Relaxed structures from a DFT study of Ti on Si's site at the intrinsic stacking fault on (111) in Si (Fd-3m)

They can include metastable forms, forms that only their symmetry keeps from distorting, and reference structures, such as a clean host or a free molecule. Many lattices were held, and may come from another functional. Learned potentials proposed many of the starting structures, and made any amorphous part.

A periodic cell with the fault and a point defect at one site (191 Si and 1 Ti atoms), relaxed in r2SCAN:
192
Lattice="11.54 -6.6626 0 0 13.3252 0 0 0 25.1684" pbc="T T T"
Ti 11.538 -6.659 2.328
Si 5.769 -3.33 2.333
Si 9.597 -3.302 2.331
Si 3.878 0.005 2.331
Si 7.693 0.001 2.33
Si 5.77 3.333 2.333
Si 9.603 3.303 2.331
Si 1.942 3.36 2.331
Si -0.001 6.664 2.333
Si 3.846 6.664 2.33
Si 7.66 6.667 2.33
Si 1.937 9.967 2.331
Si 7.691 -4.439 3.121
Si 5.788 -1.112 3.118
Si 9.609 -1.091 3.119
Si 3.849 2.224 3.121
Si 7.681 2.208 3.119
Si 1.929 5.572 3.119
Si 5.751 5.551 3.118
Si 0 8.883 3.121
Si 3.858 8.87 3.118
Si 2.038 -1.175 3.17
Si 0 2.36 3.17
Si 9.499 5.486 3.17
Si 7.691 -4.439 5.476
Si 1.939 -1.119 5.508
Si 5.77 -1.109 5.476
Si 9.617 -1.109 5.476
Si 0 2.24 5.509
Si 3.849 2.224 5.476
Si 7.693 2.223 5.476
Si 9.601 5.544 5.508
Si 1.923 5.554 5.476
Si 5.77 5.554 5.476
Si 0 8.882 5.476
Si 3.846 8.885 5.476
Si 9.613 -5.549 6.263
Si 3.86 -2.226 6.285
Si 7.693 -2.218 6.261
Si 1.927 1.113 6.262
Si 5.771 1.112 6.261
Si 9.616 1.111 6.262
Si 3.847 4.445 6.262
Si 7.681 4.437 6.285
Si 0 4.457 6.285
Si 1.924 7.774 6.262
Si 5.769 7.775 6.261
Si 0.001 11.102 6.262
Si 9.615 -5.551 8.616
Si 3.856 -2.225 8.632
Si 7.694 -2.22 8.616
Si 1.925 1.112 8.616
Si 5.769 1.111 8.616
Si 9.616 1.112 8.616
Si 3.845 4.443 8.616
Si 7.684 4.437 8.632
Si 0 4.453 8.632
Si 1.923 7.775 8.616
Si 5.77 7.773 8.616
Si 0 11.103 8.615
Si 5.778 -3.334 9.413
Si 9.617 -3.329 9.406
Si 0 0.001 9.401
Si 3.848 0 9.405
Si 7.693 0.001 9.404
Si 1.923 3.333 9.406
Si 5.763 3.328 9.413
Si 9.615 3.332 9.406
Si 0 6.672 9.414
Si 3.847 6.664 9.404
Si 7.692 6.663 9.406
Si 1.925 9.995 9.406
Si 5.774 -3.332 11.782
Si 9.617 -3.331 11.776
Si 0 0.001 11.773
Si 3.847 0.001 11.776
Si 7.694 0.001 11.776
Si 1.924 3.332 11.777
Si 5.767 3.33 11.782
Si 9.617 3.332 11.777
Si 0 6.667 11.782
Si 3.847 6.663 11.776
Si 7.694 6.664 11.776
Si 1.923 9.994 11.776
Si 9.617 -5.552 12.567
Si 3.847 -2.22 12.565
Si 7.695 -2.219 12.57
Si 1.923 1.111 12.567
Si 5.77 1.109 12.57
Si 9.615 1.112 12.57
Si 0 4.443 12.566
Si 3.845 4.443 12.57
Si 7.693 4.442 12.565
Si 1.925 7.775 12.57
Si 5.77 7.772 12.57
Si 0 11.106 12.567
Si 9.617 -5.552 14.938
Si 3.846 -2.22 14.934
Si 7.694 -2.22 14.94
Si 1.923 1.111 14.938
Si 5.771 1.11 14.94
Si 9.616 1.111 14.941
Si 0 4.441 14.935
Si 3.847 4.443 14.94
Si 7.695 4.443 14.935
Si 1.925 7.774 14.94
Si 5.77 7.773 14.94
Si 0 11.106 14.938
Si 5.768 -3.329 15.722
Si 9.618 -3.331 15.725
Si 0 0.001 15.728
Si 3.847 0 15.725
Si 7.694 0.001 15.729
Si 1.923 3.332 15.726
Si 5.773 3.333 15.722
Si 9.617 3.333 15.726
Si 0.001 6.661 15.723
Si 3.847 6.663 15.729
Si 7.694 6.663 15.725
Si 1.924 9.996 15.725
Si 5.766 -3.328 18.073
Si 9.617 -3.331 18.078
Si 0 0 18.081
Si 3.847 0 18.078
Si 7.693 0 18.081
Si 1.924 3.332 18.078
Si 5.775 3.334 18.073
Si 9.617 3.331 18.078
Si 0 6.658 18.074
Si 3.847 6.663 18.081
Si 7.694 6.663 18.078
Si 1.924 9.994 18.078
Si 7.688 -4.438 18.851
Si 1.924 -1.11 18.864
Si 5.769 -1.11 18.863
Si 9.617 -1.111 18.863
Si 0 2.222 18.864
Si 3.853 2.224 18.851
Si 7.694 2.222 18.863
Si 1.924 5.552 18.863
Si 5.771 5.553 18.863
Si 9.617 5.552 18.864
Si 0 8.878 18.852
Si 3.846 8.885 18.863
Si 7.683 -4.435 21.201
Si 1.924 -1.11 21.219
Si 5.769 -1.108 21.218
Si 9.616 -1.11 21.218
Si 0 2.223 21.219
Si 3.858 2.228 21.201
Si 7.694 2.222 21.218
Si 1.924 5.552 21.218
Si 5.77 5.554 21.218
Si 9.616 5.552 21.219
Si 0 8.871 21.202
Si 3.846 8.884 21.218
Si 9.601 -5.542 21.981
Si 3.848 -2.221 22.004
Si 7.692 -2.22 22.001
Si 1.939 1.12 21.981
Si 5.771 1.113 22.001
Si 9.617 1.11 22.001
Si 0 4.443 22.004
Si 3.848 4.443 22.001
Si 7.693 4.442 22.004
Si 1.923 7.773 22.002
Si 5.77 7.775 22.001
Si 0 11.087 21.982
Si 9.595 -5.539 24.33
Si 1.944 1.124 24.33
Si 0 11.082 24.331
Si 3.849 -2.221 24.359
Si 7.693 -2.219 24.357
Si 5.769 1.112 24.357
Si 9.615 1.112 24.357
Si 0 4.446 24.359
Si 3.846 4.444 24.357
Si 7.69 4.442 24.359
Si 1.923 7.775 24.358
Si 5.769 7.774 24.357
Si 0 0.002 24.993
Si 5.772 -3.332 25.145
Si 9.617 -3.327 25.142
Si 3.848 -0.001 25.143
Si 7.692 0.001 25.143
Si 1.922 3.335 25.142
Si 5.767 3.332 25.145
Si 9.614 3.332 25.142
Si -0.001 6.667 25.145
Si 3.846 6.664 25.142
Si 7.691 6.662 25.142
Si 1.926 9.995 25.143

A periodic cell with the fault and a point defect at one site (191 Si and 1 Ti atoms), relaxed in r2SCAN:
192
Lattice="11.54 -6.6626 0 0 13.3252 0 0 0 25.1684" pbc="T T T"
Si 5.767 -3.329 2.334
Si 9.613 -3.33 2.337
Si 3.849 0.003 2.337
Si 7.693 0.002 2.337
Si 1.926 3.333 2.337
Si 5.772 3.334 2.334
Si 9.617 3.329 2.337
Si -0.001 6.66 2.334
Si 3.846 6.663 2.337
Si 7.691 6.665 2.337
Si 1.922 9.991 2.337
Si 0 0.001 2.485
Si 7.69 -4.439 3.121
Si 1.944 -1.122 3.149
Si 5.77 -1.109 3.123
Si 9.615 -1.11 3.123
Si 0 2.246 3.149
Si 3.849 2.224 3.121
Si 7.693 2.222 3.123
Si 9.596 5.541 3.149
Si 1.924 5.553 3.123
Si 5.769 5.554 3.123
Si 0 8.881 3.121
Si 3.846 8.884 3.122
Si 7.693 -4.44 5.476
Si 1.938 -1.118 5.498
Si 5.771 -1.11 5.479
Si 9.617 -1.108 5.479
Si 0 2.239 5.498
Si 3.847 2.222 5.476
Si 7.691 2.222 5.479
Si 9.601 5.544 5.498
Si 1.922 5.555 5.479
Si 5.768 5.552 5.479
Si 0 8.884 5.476
Si 3.848 8.884 5.479
Si 9.616 -5.551 6.261
Si 3.858 -2.226 6.277
Si 7.694 -2.22 6.261
Si 1.924 1.112 6.261
Si 5.769 1.111 6.262
Si 9.616 1.113 6.262
Si 3.845 4.443 6.262
Si 7.682 4.437 6.277
Si 0 4.455 6.277
Si 1.924 7.775 6.262
Si 5.77 7.773 6.261
Si 0 11.104 6.261
Si 9.616 -5.551 8.614
Si 3.852 -2.223 8.625
Si 7.694 -2.22 8.615
Si 1.923 1.112 8.614
Si 5.769 1.111 8.615
Si 9.616 1.112 8.615
Si 0 4.449 8.626
Si 3.846 4.442 8.615
Si 7.687 4.439 8.626
Si 1.923 7.775 8.615
Si 5.77 7.773 8.615
Si 0 11.105 8.614
Si 5.775 -3.333 9.408
Si 9.617 -3.33 9.404
Si 0 0.001 9.401
Si 3.847 0.001 9.404
Si 7.693 0.001 9.403
Si 1.923 3.333 9.404
Si 5.765 3.33 9.409
Si 9.616 3.332 9.404
Si 0 6.669 9.409
Si 3.847 6.664 9.403
Si 7.693 6.664 9.404
Si 1.924 9.995 9.404
Si 5.773 -3.332 11.777
Si 9.617 -3.331 11.774
Si 0 0.001 11.773
Si 3.846 0.002 11.774
Si 7.694 0.001 11.774
Si 1.924 3.332 11.774
Si 5.768 3.331 11.778
Si 9.618 3.332 11.774
Si 0 6.667 11.778
Si 3.847 6.664 11.774
Si 7.694 6.664 11.774
Si 1.923 9.995 11.774
Si 9.617 -5.552 12.566
Si 3.847 -2.22 12.562
Si 7.695 -2.219 12.567
Si 1.923 1.111 12.566
Si 5.77 1.11 12.567
Si 9.615 1.112 12.567
Si 0 4.443 12.563
Si 3.846 4.443 12.567
Si 7.693 4.443 12.563
Si 1.925 7.775 12.567
Si 5.77 7.773 12.567
Si 0 11.106 12.566
Si 9.617 -5.552 14.937
Si 3.845 -2.219 14.932
Si 7.694 -2.22 14.937
Si 1.923 1.111 14.938
Si 5.771 1.11 14.937
Si 9.616 1.111 14.938
Si 0 4.44 14.932
Si 3.847 4.443 14.938
Si 7.696 4.443 14.932
Si 1.924 7.774 14.937
Si 5.77 7.773 14.937
Si 0 11.105 14.938
Si 5.767 -3.329 15.718
Si 9.618 -3.33 15.723
Si 0 0.001 15.728
Si 3.847 0 15.724
Si 7.694 0.001 15.726
Si 1.923 3.333 15.724
Si 5.774 3.334 15.719
Si 9.617 3.332 15.724
Si 0.001 6.66 15.719
Si 3.847 6.664 15.726
Si 7.694 6.663 15.723
Si 1.924 9.995 15.724
Si 5.763 -3.327 18.069
Si 9.616 -3.331 18.076
Si 0 0 18.081
Si 3.848 0.001 18.076
Si 7.693 0 18.08
Si 1.924 3.332 18.076
Si 5.778 3.336 18.069
Si 9.617 3.33 18.076
Si 0 6.654 18.069
Si 3.847 6.663 18.079
Si 7.693 6.663 18.076
Si 1.923 9.993 18.076
Si 7.685 -4.437 18.845
Si 3.856 2.227 18.845
Si 0 8.873 18.845
Si 1.925 -1.111 18.862
Si 5.769 -1.11 18.862
Si 9.617 -1.111 18.862
Si 0 2.223 18.862
Si 7.694 2.221 18.863
Si 1.924 5.552 18.863
Si 5.771 5.553 18.862
Si 9.616 5.552 18.862
Si 3.846 8.884 18.862
Si 7.68 -4.434 21.194
Si 1.927 -1.112 21.217
Si 5.771 -1.11 21.218
Si 9.616 -1.11 21.218
Si 0 2.225 21.217
Si 3.859 2.229 21.193
Si 7.693 2.221 21.219
Si 1.923 5.553 21.219
Si 5.769 5.553 21.218
Si 9.613 5.55 21.217
Si -0.001 8.869 21.194
Si 3.846 8.883 21.218
Si 9.601 -5.543 21.971
Si 3.849 -2.222 22.004
Si 7.693 -2.221 22.004
Si 1.94 1.12 21.971
Si 5.77 1.111 22.004
Si 9.616 1.111 22.004
Si 0 4.444 22.004
Si 3.846 4.442 22.004
Si 7.691 4.441 22.004
Si 1.923 7.774 22.004
Si 5.77 7.774 22.004
Si 0 11.086 21.971
Si 9.498 -5.483 24.31
Si 2.04 1.179 24.31
Si -0.001 10.97 24.31
Si 3.848 -2.221 24.359
Si 7.681 -2.205 24.361
Si 5.788 1.114 24.362
Si 9.61 1.094 24.362
Si 0 4.444 24.359
Si 7.691 4.441 24.359
Si 3.858 4.457 24.361
Si 1.93 7.756 24.361
Si 5.751 7.777 24.361
Ti 11.538 -6.661 25.15
Si 5.769 -3.33 25.146
Si 9.602 -3.3 25.149
Si 3.879 -0.002 25.148
Si 7.693 0 25.149
Si 5.769 3.332 25.147
Si 9.597 3.305 25.149
Si 1.937 3.361 25.149
Si 0 6.663 25.147
Si 3.847 6.664 25.15
Si 7.66 6.66 25.149
Si 1.941 9.968 25.148
